Relaxed structures: amorphous SiO2/HfO2 with an oxide layer of 75% Al and 25% Ra

Each slab has the added oxide between SiO2 below and HfO2 above. Learned potentials melted, quenched and relaxed it. DFT then relaxed only its middle, for up to 12 steps.

A slab (Al6Hf24O107Ra2Si24), relaxed in r2SCAN:
163
Lattice="10.5 0 0 0 10.5 0 0 0 29" pbc="T T F"
O 2.996 5.014 5.115
O 5.366 3.873 5.516
O 5.246 6.572 5.456
Si 4.455 5.193 5.818
O 0.257 4.085 6.08
O 7.318 8.254 6.051
Si 1.819 4.564 6.183
O 7.016 1.911 6.255
O 10.146 8.079 6.405
Si 5.887 7.631 6.541
O 3.101 0.407 6.636
O 2.465 3.141 6.704
Si 5.922 2.995 6.776
O 1.563 6.036 6.846
O 4.772 8.794 6.794
Si 8.675 8.676 6.888
O 8.685 10.321 6.937
O 2.119 8.527 7.223
Si 8.118 1.306 7.289
Si 0.922 7.451 7.285
Si 3.167 1.871 7.384
O 9.255 2.443 7.4
Si 3.418 9.474 7.369
O 4.739 2.2 7.532
Si 10.026 3.853 7.533
O 4.248 5.209 7.476
O 6.521 4.073 7.867
O 9.201 5.213 7.934
O 6.17 6.789 7.914
O 8.483 7.932 8.314
Si 5.619 5.339 8.386
O 7.323 1.287 8.704
O 0.644 3.569 8.687
O 2.486 1.594 8.84
Si 9.276 6.598 8.832
O 0.328 7.123 8.779
O 3.622 9.763 8.972
Si 3.022 0.444 9.898
O 2.735 4.205 9.932
O 5.198 5.215 9.947
Si 7.617 0.788 10.213
Si 1.19 3.844 10.184
O 7.086 9.75 10.332
O 9.007 6.396 10.41
O 9.259 0.776 10.453
O 1.665 10.267 10.526
Si 3.838 4.956 10.854
O 0.845 2.467 11.034
O 0.622 5.14 11.032
O 4.009 0.923 11.07
O 6.796 1.679 11.261
O 0.5 8.01 11.297
O 4.801 8.617 11.258
Si 10.351 6.523 11.41
O 3.294 6.298 11.503
Si 6.339 8.876 11.46
Si 10.27 1.373 11.562
Si 1.314 9.323 11.784
O 7.14 7.591 11.881
O 4.087 3.836 12.007
Al 5.385 1.149 12.098
O 8.132 4.396 12.134
Al 7.893 6.115 12.358
Al 3.783 7.722 12.354
O 0.4 0.073 12.586
O 9.337 2.087 12.639
O 9.597 6.527 12.83
O 2.464 8.834 12.754
O 6.31 10.035 12.814
Si 8.769 3.472 13.26
Si 3.707 3.291 13.483
O 4.922 2.042 13.586
O 2.196 2.849 13.792
O 4.619 7.289 13.815
O 8.821 9.52 13.833
O 7.077 5.987 13.948
O 9.995 4.071 14.184
Si 7.277 9.749 14.164
O 7.613 3.034 14.358
Al 10.207 10.406 14.403
O 4.459 4.228 14.562
Si 5.942 6.943 14.602
Al 5.884 3.25 14.727
Al 0.724 2.922 14.794
O 6.725 8.403 14.899
O 10.046 1.522 15.077
O 7.134 0.421 15.252
Ra 9.306 6.567 15.426
O 0.321 9.5 15.801
O 5.802 6.373 16.097
Hf 8.12 1.958 16.274
O 6.259 2.994 16.392
O 1.187 3.189 16.431
Ra 5.47 9.743 17.192
O 8.864 3.318 17.562
O 9.502 0.904 17.759
Hf 0.228 9.764 17.759
O 7.049 1.254 17.898
O 4.014 7.635 17.891
Hf 5.448 6.201 18
O 9.475 8.055 18.004
O 4.317 1.452 18.064
Hf 0.396 2.65 18.076
O 4.283 4.463 18.072
O 0.006 4.881 18.292
O 1.505 0.733 18.385
Hf 5.75 2.888 18.391
O 6.854 4.817 18.576
O 6.783 7.564 18.563
O 1.488 8.389 18.608
Hf 0.296 6.665 18.886
O 1.915 3.028 19.409
Hf 3.105 1.216 19.54
Hf 8.534 4.295 19.453
Hf 8.262 1.025 19.572
Hf 3.188 7.945 19.61
Hf 3.155 4.547 19.7
Hf 8.157 8.331 19.685
O 7.067 9.944 19.8
O 7.181 2.748 19.904
O 1.923 6.199 19.897
O 9.74 2.682 20.032
O 3.886 9.823 19.974
O 9.675 9.836 19.99
O 4.482 6.282 20.1
O 9.288 6.34 20.125
O 4.401 2.87 20.164
O 8.45 8.052 21.75
O 3.185 1.063 21.764
O 8.436 1.063 21.753
O 3.186 4.542 21.762
O 8.437 4.54 21.755
O 3.199 8.052 21.759
O 5.725 8.051 21.947
O 0.466 1.054 21.96
O 5.714 1.054 21.959
O 0.467 4.547 21.96
O 5.715 4.547 21.959
O 0.477 8.05 21.95
Hf 9.85 2.799 22.243
Hf 4.61 6.3 22.241
Hf 9.863 6.298 22.237
Hf 4.61 9.801 22.243
Hf 9.863 9.8 22.235
Hf 4.598 2.801 22.25
Hf 7.193 1.052 23.342
Hf 1.942 4.547 23.35
Hf 7.193 4.547 23.343
Hf 1.948 8.049 23.344
Hf 7.2 8.05 23.335
Hf 1.94 1.051 23.351
O 3.236 2.802 23.732
O 8.487 2.801 23.723
O 3.244 6.299 23.714
O 8.495 6.299 23.705
O 3.244 9.802 23.715
O 8.495 9.803 23.704
O 0.792 2.799 23.773
O 6.045 2.801 23.772
O 0.803 6.303 23.767
O 6.055 6.305 23.763
O 0.802 9.797 23.766
O 6.056 9.798 23.765

A slab (Al6Hf24O107Ra2Si24), relaxed in r2SCAN:
163
Lattice="10.5 0 0 0 10.5 0 0 0 29" pbc="T T F"
O 10.183 8.895 5.18
O 0.717 1.18 5.403
O 10.373 3.712 5.529
O 9.416 6.224 5.451
O 7.665 4.291 5.801
O 4.187 0.811 5.898
O 5.076 3.48 5.943
Si 9.2 7.764 5.946
Si 0.645 10.102 5.875
O 7.568 8.087 6
O 2.205 9.547 6.031
O 2.51 2.918 6.08
Si 9.216 4.729 6.105
Si 0.905 2.618 6.206
O 4.89 8.663 6.353
Si 3.995 2.358 6.472
Si 6.223 4.49 6.548
O 5.842 6.102 6.51
Si 3.746 9.859 6.571
Si 6.169 7.696 6.809
O 10.27 10.38 7.208
O 9.73 7.758 7.481
O 9.373 4.705 7.735
O 0.59 2.769 7.826
O 4.166 2.169 8.092
O 6.368 3.982 8.076
Si 9.988 9.17 8.222
O 3.679 10.112 8.191
O 6.127 0.39 8.373
O 8.239 1.791 8.359
O 6.428 7.874 8.432
Si 10.389 3.931 8.747
O 0.977 9.071 8.842
Si 4.596 0.791 8.854
O 8.571 9.499 8.899
Si 7.652 0.375 8.988
O 1.033 4.867 9.391
Si 6.008 4.406 9.596
Si 8.184 2.453 9.888
Si 6.863 7.408 9.928
O 9.565 3.297 10.011
O 4.428 4.304 9.984
O 6.364 5.893 9.991
O 1.99 7.141 10.272
O 4.497 0.714 10.441
O 6.949 3.364 10.405
Si 1.36 8.633 10.353
O 7.871 0.961 10.534
O 8.394 7.283 10.478
Si 1.285 5.767 10.695
O 6.129 8.457 10.909
O 2.387 9.59 11.116
O 10.474 8.612 11.192
Si 3.748 4.121 11.436
O 3.176 2.615 11.469
O 10.436 6.025 11.542
Si 9.511 7.388 11.644
O 2.352 5.034 11.724
Si 4.063 1.337 11.843
Si 5.807 8.288 12.505
O 4.739 4.298 12.636
O 5.389 1.439 12.729
O 4.408 9.064 12.723
Si 2.862 9.471 12.687
O 5.807 6.75 12.857
O 2.97 0.664 12.962
O 9.023 7.549 13.155
O 6.912 8.988 13.446
O 1.91 8.605 13.56
Al 1.982 5.101 13.75
Al 5.041 5.553 13.813
O 1.734 3.423 13.905
O 3.397 6.049 14.152
Si 5.53 1.526 14.343
Si 8.117 8.303 14.315
Al 2.553 2.018 14.351
O 0.946 6.107 14.65
O 6.928 2.191 14.769
O 4.234 2.374 14.923
O 8.821 9.67 14.924
O 5.604 0.136 15.199
O 5.786 5.027 15.269
Hf 2.472 7.53 15.324
O 7.731 7.171 15.407
O 1.726 1.027 15.48
Ra 9.327 4.681 15.531
O 3.303 9.459 15.748
Hf 0.044 10.38 15.921
O 0.699 8.457 15.96
Hf 7.519 0.738 16.107
O 4.941 7.532 16.093
O 9.369 1.524 16.195
Al 5.018 9.261 16.416
Al 6.347 6.471 16.465
Al 2.916 0.392 16.832
Hf 5.188 3.603 16.76
O 6.804 9.543 17.082
O 6.776 4.77 17.348
O 2.127 6.856 17.273
O 6.548 1.897 17.429
O 3.973 4.929 17.407
O 3.49 1.994 17.562
O 9.523 9.72 17.591
O 1.435 10.352 17.697
O 4.229 10.004 17.923
O 10.156 4.576 17.985
Hf 0.905 8.359 17.98
O 6.932 7.049 18.178
Hf 7.998 8.818 18.526
O 9.739 7.497 18.685
Ra 10.279 2.038 18.849
Hf 3.061 5.965 18.928
O 5.271 3.448 19.151
O 2.304 4.085 19.307
Hf 6.62 5.184 19.31
O 2.499 8.282 19.276
Hf 6.695 1.885 19.479
Hf 3.438 2.594 19.524
Hf 10.096 5.68 19.503
O 7.892 0.203 19.573
O 7.869 3.415 19.554
Hf 3.323 9.968 19.702
O 2.05 0.964 19.984
O 4.821 6.045 19.98
O 4.868 0.902 20.142
O 1.387 6.211 20.113
O 8.275 5.993 20.183
O 3.205 2.316 21.762
O 6.705 2.313 21.762
O 10.211 2.318 21.764
O 3.204 7.565 21.76
O 6.708 7.562 21.758
O 10.216 7.568 21.761
O 3.202 5.038 21.959
O 6.704 5.035 21.955
O 10.205 5.038 21.955
O 3.206 10.288 21.961
O 6.705 10.286 21.956
O 10.207 10.288 21.96
Hf 1.456 0.903 22.248
Hf 4.955 0.902 22.247
Hf 8.455 0.9 22.247
Hf 1.454 6.155 22.244
Hf 4.953 6.15 22.24
Hf 8.454 6.15 22.243
Hf 3.201 3.565 23.347
Hf 6.702 3.564 23.347
Hf 10.205 3.567 23.347
Hf 3.206 8.814 23.347
Hf 6.705 8.812 23.345
Hf 10.208 8.816 23.349
O 1.455 2.274 23.72
O 4.953 2.269 23.72
O 8.451 2.269 23.718
O 1.455 7.522 23.721
O 4.956 7.517 23.714
O 8.456 7.519 23.714
O 1.451 4.716 23.774
O 4.953 4.71 23.768
O 8.453 4.711 23.77
O 1.457 9.964 23.777
O 4.957 9.959 23.772
O 8.454 9.96 23.773

A slab (Al6Hf24O107Ra2Si24), relaxed in r2SCAN:
163
Lattice="10.5 0 0 0 10.5 0 0 0 29" pbc="T T F"
O 1.71 0.561 5.419
O 2.025 3.406 5.546
O 2.77 6.049 5.809
O 9.518 6.581 5.799
O 8.828 3.955 5.857
O 4.935 7.755 5.922
O 2.35 8.626 5.927
O 10.242 9.147 5.893
Si 1.447 2 6.14
O 10.325 1.927 6.262
Si 1.227 9.735 6.262
O 7.623 1.511 6.367
Si 3.375 7.465 6.377
Si 2.111 4.739 6.522
O 7.717 8.217 6.473
Si 8.882 2.516 6.634
Si 9.522 5.212 6.641
Si 9.323 7.994 6.581
Si 6.15 8.318 6.893
O 0.576 4.932 7.021
O 5.924 9.937 6.986
Si 6.875 0.625 7.533
O 2.175 1.933 7.597
O 3.033 4.495 7.818
O 1.116 10.161 7.852
O 8.635 5.38 8.009
O 3.365 7.484 8.002
O 9.944 7.774 8.087
O 8.842 2.826 8.232
O 5.944 7.46 8.273
O 8.086 10.448 8.379
O 5.98 1.523 8.526
Si 1.67 0.915 8.749
Si 8.258 4.146 8.984
Si 4.543 7.228 9.092
O 6.67 3.954 9.207
O 0.126 1.097 9.37
Si 3.427 4.4 9.356
Si 10.349 7.952 9.628
Si 5.862 2.654 9.69
O 4.352 3.133 9.744
O 4.253 5.74 9.668
Si 8.151 10.052 9.946
O 2.455 1.335 10.14
O 2.068 4.052 10.145
O 1.265 8.525 10.222
O 9.315 9.042 10.201
O 10.05 6.554 10.319
O 8.723 4.447 10.497
O 4.849 8.01 10.467
O 7.4 6.829 10.681
O 6.846 9.483 10.651
O 8.605 0.913 10.915
Si 10.328 1.162 10.944
O 6.383 2.119 11.141
Si 2.035 2.716 11.094
Si 8.746 5.97 11.085
Si 6.339 7.994 11.176
O 0.44 2.528 11.475
Si 1.156 9.045 11.797
O 0.349 10.464 11.853
Si 7.508 1.543 12.163
O 2.819 3.025 12.433
O 2.555 9.302 12.509
O 0.245 8.03 12.638
O 9.024 6.035 12.664
O 6.196 7.793 12.749
O 1.127 5.527 12.786
O 8.524 2.513 12.913
O 3.911 5.506 13.135
O 7.016 0.419 13.165
Al 2.435 4.545 13.346
Si 10.492 6.52 13.256
Hf 4.987 6.783 13.985
Al 2.753 9.587 14.182
Si 8.651 2.866 14.562
O 4.088 8.439 14.67
Al 7.583 0.028 14.803
O 10.347 6.826 14.828
O 10.036 3.62 14.851
O 7.355 3.68 14.957
O 2.303 4.129 15.003
O 3.536 0.385 15.081
O 8.543 9.141 15.114
O 8.642 1.362 15.351
Ra 4.753 3.05 15.37
O 1.478 9.492 15.378
O 5.468 5.871 15.612
Al 4.725 9.726 15.705
Hf 10.262 8.594 15.822
O 6.181 0.091 15.874
Al 0.934 3.57 15.962
O 1.444 1.934 16.389
Ra 8.615 5.515 16.616
Hf 2.216 0.352 17
O 4.154 9.583 17.326
O 9.824 2.831 17.413
O 0.912 4.746 17.372
O 6.684 7.49 17.426
O 10.485 7.473 17.424
O 10.308 10.086 17.492
Hf 8.899 1.115 17.568
O 7.038 2.071 17.641
Hf 5.205 6.108 17.619
O 3.819 1.593 17.666
O 3.327 7.01 17.68
O 3.736 4.533 17.876
Hf 5.632 0.62 18.161
O 6.399 4.685 18.222
Al 2.216 5.652 18.252
O 7.542 10.14 18.304
O 1.978 9.689 18.792
Hf 0.156 3.54 19.14
Hf 7.011 8.411 19.135
Hf 0.214 8.503 19.06
Hf 3.586 8.494 19.099
Hf 3.399 3.018 19.167
Hf 7.345 3.336 19.241
O 8.936 4.536 19.358
O 1.715 1.976 19.508
O 5.291 9.705 19.533
O 8.909 1.84 19.572
O 5.358 2.12 19.631
O 1.926 4.519 19.623
O 5.259 7.104 19.572
O 1.751 7.188 19.566
O 8.852 7.698 19.575
O 0.063 3.123 21.259
O 3.569 3.12 21.265
O 7.069 3.127 21.27
O 0.068 8.37 21.255
O 3.577 8.368 21.26
O 7.084 8.375 21.264
O 0.07 0.596 21.449
O 3.576 0.593 21.452
O 7.074 0.597 21.459
O 0.073 5.841 21.456
O 3.574 5.841 21.46
O 7.073 5.847 21.467
Hf 1.822 1.708 21.738
Hf 8.822 1.715 21.744
Hf 1.823 6.954 21.742
Hf 5.324 6.959 21.749
Hf 8.826 6.962 21.746
Hf 5.324 1.711 21.75
Hf 0.069 4.371 22.848
Hf 0.074 9.623 22.838
Hf 3.575 9.622 22.843
Hf 7.079 9.624 22.849
Hf 3.57 4.37 22.852
Hf 7.071 4.377 22.856
O 1.814 3.074 23.213
O 5.317 3.077 23.226
O 8.822 3.081 23.222
O 1.823 8.326 23.208
O 5.329 8.327 23.219
O 8.834 8.331 23.221
O 1.825 0.268 23.263
O 5.324 0.268 23.273
O 8.827 0.274 23.27
O 1.821 5.517 23.276
O 5.318 5.52 23.28
O 8.823 5.525 23.277

A slab (Al6Hf24O107Ra2Si24), relaxed in r2SCAN:
163
Lattice="10.5 0 0 0 10.5 0 0 0 29" pbc="T T F"
O 8.546 9.016 5.182
O 9.991 1.163 5.379
O 8.214 6.169 5.412
O 1.482 3.083 5.807
O 9.409 3.753 5.825
Si 7.879 7.685 5.946
Si 9.007 10.452 5.934
O 6.736 4.058 6.008
O 2.165 5.665 6.091
O 6.249 7.796 6.101
O 7.59 0.715 6.15
Si 10.462 2.546 6.168
Si 8.198 4.75 6.255
O 4.088 3.887 6.428
O 3.49 7.952 6.394
Si 2.477 4.132 6.575
O 5.176 10.099 6.617
Si 4.969 8.501 6.839
Si 2.273 7.023 6.989
O 0.841 7.789 7.038
Si 5.566 3.624 7.056
Si 6.334 0.602 7.169
O 9.816 9.944 7.259
O 5.664 2.043 7.369
O 8.616 7.689 7.383
O 10.492 2.224 7.751
Si 10.016 8.405 7.76
O 8.33 4.993 7.872
O 2.137 4.033 8.16
O 4.992 8.235 8.428
O 6.987 0.029 8.534
O 5.89 4.426 8.455
O 2.608 6.528 8.514
Si 7.31 4.896 9.136
Si 10.391 1.696 9.282
Si 2.537 5.122 9.318
O 10.429 8.615 9.31
O 2.536 9.119 9.278
O 1.114 0.659 9.438
Si 4.035 8.717 9.674
O 7.597 6.329 9.822
Si 1.106 9.602 9.874
O 9.183 0.858 10.048
Si 6.445 10.136 10.038
O 10.379 3.053 10.148
O 7.8 3.773 10.163
O 3.945 5.097 10.162
O 4.811 10.066 10.184
O 1.417 5.035 10.424
O 6.959 8.69 10.514
O 3.896 7.649 10.886
Si 9.157 3.64 11.043
O 6.894 0.731 11.14
Si 7.224 7.212 11.133
Si 4.382 6.156 11.32
Si 8.462 1.007 11.528
O 0.949 9.549 11.479
O 5.938 6.345 11.623
O 9.658 5.014 11.703
Si 0.758 5.37 11.852
O 0.984 6.964 11.907
O 8.734 2.507 12.106
O 8.131 7.412 12.429
Si 0.992 8.398 12.614
O 8.91 0.057 12.736
O 3.826 5.614 12.743
O 1.355 4.546 13.075
O 2.266 8.709 13.533
O 5.514 3.809 13.799
O 10.356 8.32 13.81
Al 8.618 7.951 13.987
Ra 4.497 10.455 13.966
Si 4.625 5.146 14.06
O 6.914 1.505 14.172
Al 8.362 0.482 14.389
O 5.48 6.343 14.685
Si 6.507 2.956 14.807
Al 1.604 4.712 14.778
O 7.988 9.344 14.949
O 7.814 3.847 15.191
O 3.459 4.75 15.197
O 1.303 6.289 15.36
O 8.199 6.93 15.432
Hf 1.437 8.16 15.398
O 9.366 1.287 15.592
O 0.598 3.621 15.628
O 3.102 9.113 15.937
Al 6.597 6.393 16.01
O 5.602 2.575 16.103
Hf 9.362 3.089 16.252
O 5.428 10.4 16.413
O 10.424 8.832 16.515
Al 3.856 5.256 16.926
Hf 8.5 8.535 16.894
O 6.339 7.83 17.137
O 5.672 5.404 17.222
O 3.356 6.888 17.41
Hf 4.485 8.847 17.377
Hf 6.264 1.341 17.555
O 7.962 10.412 17.643
O 7.81 2.787 17.779
O 2.788 4.167 17.886
Ra 0.748 0.339 18.1
O 10.294 3.257 18.248
O 8.333 6.693 18.194
O 3.199 10.041 18.385
O 0.803 6.458 18.63
Al 0.78 4.668 18.843
O 4.877 2.066 18.979
Hf 6.191 6.505 19.042
O 5.842 10.244 19.021
O 9.495 8.948 19.099
O 4.666 7.86 19.313
Hf 2.867 6.808 19.473
Hf 8.505 3.435 19.571
Hf 3.631 3.529 19.612
Hf 7.822 10.025 19.626
O 4.588 5.276 19.651
Hf 9.593 6.943 19.677
Hf 4.058 0.298 19.857
O 7.225 4.928 20.042
O 9.866 4.923 19.987
O 7.691 1.525 20.113
O 2.482 1.621 20.073
O 2.033 4.83 20.156
O 7.232 8.17 20.152
O 1.963 8.373 20.192
O 3.359 3.213 21.748
O 3.361 6.712 21.747
O 3.361 10.209 21.747
O 8.61 3.215 21.755
O 8.612 6.71 21.754
O 8.613 10.212 21.755
O 0.831 3.216 21.944
O 6.084 3.218 21.947
O 0.834 6.715 21.945
O 6.086 6.718 21.948
O 0.833 10.216 21.946
O 6.085 10.218 21.946
Hf 1.947 1.467 22.231
Hf 7.199 1.467 22.238
Hf 1.948 4.966 22.231
Hf 7.2 4.967 22.24
Hf 1.949 8.466 22.232
Hf 7.201 8.467 22.239
Hf 4.612 3.216 23.332
Hf 9.865 3.215 23.337
Hf 4.612 6.716 23.333
Hf 9.864 6.715 23.337
Hf 4.612 10.215 23.332
Hf 9.865 10.216 23.338
O 3.317 1.464 23.702
O 8.569 1.467 23.711
O 3.319 4.967 23.703
O 8.57 4.968 23.714
O 3.319 8.464 23.705
O 8.571 8.463 23.712
O 0.51 1.467 23.759
O 5.758 1.466 23.76
O 0.512 4.965 23.758
O 5.759 4.966 23.76
O 0.511 8.467 23.758
O 5.759 8.468 23.759

A slab (Al6Hf24O107Ra2Si24), relaxed in r2SCAN:
163
Lattice="10.5 0 0 0 10.5 0 0 0 29" pbc="T T F"
O 1.194 2.421 5.207
O 9.444 0.815 5.566
O 3.773 2.955 5.632
O 1.853 4.984 5.59
O 1.628 7.661 5.685
O 5.391 8.342 5.841
Si 2.246 3.444 5.925
O 3.962 6.274 5.911
O 7.312 9.922 5.865
O 5.031 0.62 5.981
Si 0.433 1.247 6.029
O 1.341 10.381 5.986
O 9.752 8.802 6.155
Si 2.404 6.354 6.28
O 6.418 5.698 6.412
Si 0.856 8.887 6.423
Si 8.786 10.09 6.418
Si 4.861 2.137 6.539
Si 5.823 9.786 6.454
O 6.269 3.005 6.551
Si 5.295 6.881 6.554
Si 6.443 4.4 7.404
O 0.125 1.775 7.532
O 2.088 3.343 7.524
O 2.34 6.485 7.909
O 1.108 8.76 8.021
O 8.699 10.322 8.034
O 4.353 1.982 8.09
O 5.719 9.681 8.083
O 5.27 7.155 8.156
O 5.158 4.375 8.399
O 7.704 4.504 8.435
Si 0.986 2.712 8.512
Si 1.553 7.498 8.922
Si 5.941 8.342 9.012
Si 5.037 2.894 9.181
O 0.121 3.906 9.159
O 7.552 8.265 9.25
O 0.387 6.591 9.514
Si 8.464 9.62 9.46
O 1.633 1.89 9.72
O 6.382 2.247 9.694
Si 7.652 4.428 10.114
Si 10.343 5.207 10.118
O 2.401 8.217 10.143
O 9.876 9.289 10.227
O 7.731 0.113 10.447
O 8.798 5.549 10.441
O 4.195 3.114 10.539
O 5.233 8.34 10.451
O 6.161 4.947 10.719
Al 7.381 1.688 11.04
O 8.241 3.205 10.997
Si 1.647 1.539 11.285
Si 4.706 4.444 11.293
O 3.269 5.247 11.329
O 2.673 0.254 11.376
Si 2.426 9.133 11.485
O 0.588 4.989 11.562
O 0.197 0.906 11.739
Si 10.203 9.835 11.723
Si 5.182 8.258 12.034
O 1.999 2.891 12.166
Si 2.026 4.56 12.178
O 0.994 8.96 12.249
O 3.647 8.633 12.468
O 5.446 6.804 12.695
O 8.961 9.587 12.707
O 7.222 1.169 12.759
O 6.201 9.255 12.758
O 4.993 4.208 12.893
Si 7.516 10.164 13.219
O 2.051 5.255 13.638
Si 5.531 5.516 13.657
O 6.933 5.31 14.392
Ra 9.845 5.326 14.669
O 7.566 9.76 14.797
O 4.565 5.806 15.034
Al 2.716 5.582 15.26
O 9.91 8.012 15.297
Ra 4.611 9.121 15.385
Al 8.32 8.544 15.763
O 2.042 7.161 15.901
Al 0.939 8.602 15.897
O 1.849 10.114 15.898
O 1.977 4.19 15.999
Al 6.188 5.522 16.047
O 7.138 7.198 16.109
O 5.891 0.674 16.363
O 6.11 3.722 16.405
Al 5.208 2.223 16.686
O 3.531 2.052 17.403
O 8.417 9.08 17.509
O 0.653 8.825 17.718
Hf 1.988 0.218 17.836
O 8.416 2.043 17.815
O 8.396 5.425 17.832
O 3.257 5.557 17.823
O 5.866 5.774 17.809
O 0.86 1.981 17.856
Hf 1.993 3.801 17.93
O 0.684 5.528 17.91
O 3.22 8.901 17.856
O 5.941 8.962 17.961
Hf 7.096 0.286 18.088
Hf 2.062 7.165 18.23
Hf 7.23 7.306 18.227
O 5.969 2.104 18.325
Hf 7.316 3.732 18.312
Hf 9.894 1.969 19.321
Hf 9.873 9.039 19.342
O 3.376 0.302 19.437
Hf 4.584 5.521 19.408
Hf 9.858 5.472 19.393
Hf 4.551 9 19.426
O 8.694 0.199 19.507
Hf 4.417 1.979 19.532
O 3.442 3.72 19.506
O 8.757 7.323 19.54
O 0.743 0.16 19.691
O 8.767 3.707 19.715
O 3.457 7.229 19.735
O 0.744 3.751 19.784
O 0.761 7.285 19.85
O 5.94 0.188 19.852
O 6.032 3.992 19.885
O 5.988 7.246 19.88
O 4.844 2.014 21.514
O 10.094 2.015 21.513
O 4.843 5.516 21.513
O 10.093 5.517 21.511
O 4.843 9.014 21.512
O 10.093 9.017 21.511
O 2.122 2.008 21.709
O 7.372 2.009 21.71
O 2.122 5.506 21.708
O 7.372 5.507 21.711
O 2.121 9.008 21.708
O 7.371 9.008 21.708
Hf 1.008 0.258 21.997
Hf 6.258 0.257 21.996
Hf 1.009 3.758 21.997
Hf 6.259 3.759 21.998
Hf 1.009 7.258 21.995
Hf 6.259 7.258 21.997
Hf 3.594 2.007 23.099
Hf 8.845 2.008 23.098
Hf 3.594 5.507 23.098
Hf 8.845 5.508 23.097
Hf 3.595 9.006 23.097
Hf 8.845 9.008 23.097
O 2.449 0.257 23.523
O 4.89 0.259 23.469
O 7.699 0.258 23.521
O 10.14 0.263 23.47
O 2.449 3.756 23.523
O 4.889 3.762 23.47
O 7.699 3.758 23.525
O 10.14 3.763 23.467
O 2.449 7.256 23.521
O 4.89 7.262 23.47
O 7.7 7.258 23.522
O 10.14 7.263 23.468

A slab (Al6Hf24O107Ra2Si24), relaxed in r2SCAN:
163
Lattice="10.5 0 0 0 10.5 0 0 0 29" pbc="T T F"
O 4.05 3.231 5.337
O 6.595 4.036 5.41
O 1.349 4.02 5.59
O 7.47 6.649 5.6
O 6.12 1.372 5.747
O 3.249 5.728 5.82
O 5.039 7.69 5.755
Si 5.555 2.891 5.922
O 9.084 4.483 6.008
O 6.96 9.418 5.957
Si 2.902 4.169 6.07
Si 7.578 5.099 6.174
Si 6.583 7.89 6.236
O 8.576 0.774 6.428
Si 0.034 3.964 6.574
Si 3.808 7.034 6.584
Si 7.029 0.372 6.683
O 2.605 8.134 6.694
O 0.534 10.145 6.926
O 0.008 2.388 6.962
Si 9.966 0.881 7.238
O 5.448 2.96 7.528
Si 1.488 8.949 7.58
O 2.979 3.756 7.661
O 6.995 5.216 7.709
O 0.316 5.029 7.766
O 6.71 7.757 7.861
O 4.504 6.445 7.958
O 0.514 7.755 8.136
O 6.599 0.377 8.307
Si 6.077 6.374 8.428
Si 4.164 3.02 8.485
O 2.411 9.719 8.665
O 9.461 0.794 8.768
Si 0.559 6.25 8.776
O 3.743 1.508 8.893
Si 2.577 0.604 9.509
O 1.304 1.584 9.52
O 1.914 6.234 9.67
Si 6.691 0.008 9.844
O 4.778 3.829 9.793
O 9.854 5.652 9.906
O 6.006 6.216 10.001
Si 10.283 1.401 10.061
O 5.306 9.831 10.299
O 9.735 2.89 10.437
O 7.831 9.479 10.393
O 7.464 4.251 10.452
O 6.866 1.427 10.61
Si 5.901 4.71 10.615
Si 9.082 4.41 10.708
O 3.649 7.982 10.724
O 2.925 0.08 11.004
Si 2.342 7.088 10.989
O 10.457 0.242 11.214
Si 4.073 9.452 11.228
O 1.126 8.132 11.297
Si 7.934 9.195 12.002
O 5.288 4.939 12.105
Si 0.369 9.375 12.067
Si 6.796 1.484 12.227
O 2.791 6.024 12.152
O 9.21 4.657 12.329
O 6.886 8.12 12.529
O 9.415 8.742 12.451
O 7.703 0.184 12.718
O 5.312 1.341 12.767
O 7.368 2.856 12.762
O 4.353 9.366 12.829
Si 4.119 5.561 13.043
O 1.159 9.701 13.413
Si 8.409 3.799 13.549
Al 5.61 8.289 13.664
Al 4.859 0.236 13.988
O 4.686 6.811 13.966
O 3.552 4.475 14.095
O 9.474 2.906 14.319
Ra 0.811 4.841 14.367
O 7.697 4.844 14.546
O 1.976 7.136 14.81
O 5.916 9.579 14.809
Al 1.691 8.847 14.86
O 3.856 1.132 15.114
Ra 9.102 0.481 15.228
O 3.326 9.049 15.581
O 5.729 3.042 15.657
Hf 3.783 3.156 15.654
O 1.719 2.613 15.842
Al 6.67 4.464 15.908
Hf 3.603 6.884 16.08
O 0.641 9.48 16.097
O 5.47 5.689 16.434
Al 3.73 10.492 16.45
O 2.462 5.301 16.678
O 7.527 4.564 17.523
O 5.022 0.244 17.583
O 4.823 7.878 17.552
O 7.837 10.494 17.563
O 2.516 0.389 17.692
Hf 1.429 2.314 17.747
O 3.487 3.098 17.651
O 10.375 7.428 17.775
O 2.363 7.594 17.786
O 7.397 7.461 17.87
O 0.136 3.895 18.047
O 10.494 0.896 18.102
Al 6.393 5.961 18.077
Hf 6.322 9.241 18.099
Hf 0.99 9.286 18.052
Hf 1.097 5.853 18.189
O 4.928 5.687 19.122
Hf 8.842 0.437 19.21
Hf 8.78 4.184 19.156
Hf 8.929 7.494 19.267
Hf 3.756 7.602 19.307
Hf 3.902 0.587 19.356
Hf 4.039 3.835 19.43
O 10.052 9.247 19.464
O 8.161 2.32 19.617
O 10.038 5.774 19.59
O 5.054 2.214 19.71
O 2.363 2.287 19.721
O 2.391 5.749 19.713
O 7.515 5.758 19.734
O 2.373 9.261 19.729
O 4.949 9.285 19.68
O 7.56 9.272 19.775
O 3.509 0.519 21.41
O 8.758 0.52 21.404
O 3.506 4.016 21.411
O 8.756 4.017 21.406
O 3.504 7.514 21.405
O 8.754 7.515 21.399
O 0.979 0.519 21.605
O 6.226 0.515 21.601
O 0.976 4.017 21.605
O 6.225 4.014 21.604
O 0.973 7.517 21.594
O 6.224 7.516 21.593
Hf 2.093 2.268 21.895
Hf 7.342 2.266 21.888
Hf 2.09 5.768 21.889
Hf 7.34 5.766 21.883
Hf 2.09 9.266 21.886
Hf 7.34 9.265 21.881
Hf 4.754 0.513 22.995
Hf 10.004 0.515 22.992
Hf 4.754 4.015 22.996
Hf 10.001 4.016 22.994
Hf 4.753 7.514 22.989
Hf 10.001 7.516 22.986
O 0.647 2.267 23.419
O 3.456 2.269 23.375
O 5.899 2.263 23.415
O 8.704 2.268 23.366
O 0.646 5.769 23.413
O 3.454 5.769 23.366
O 5.898 5.767 23.41
O 8.703 5.771 23.362
O 0.648 9.263 23.411
O 3.456 9.264 23.361
O 5.899 9.262 23.411
O 8.705 9.267 23.356
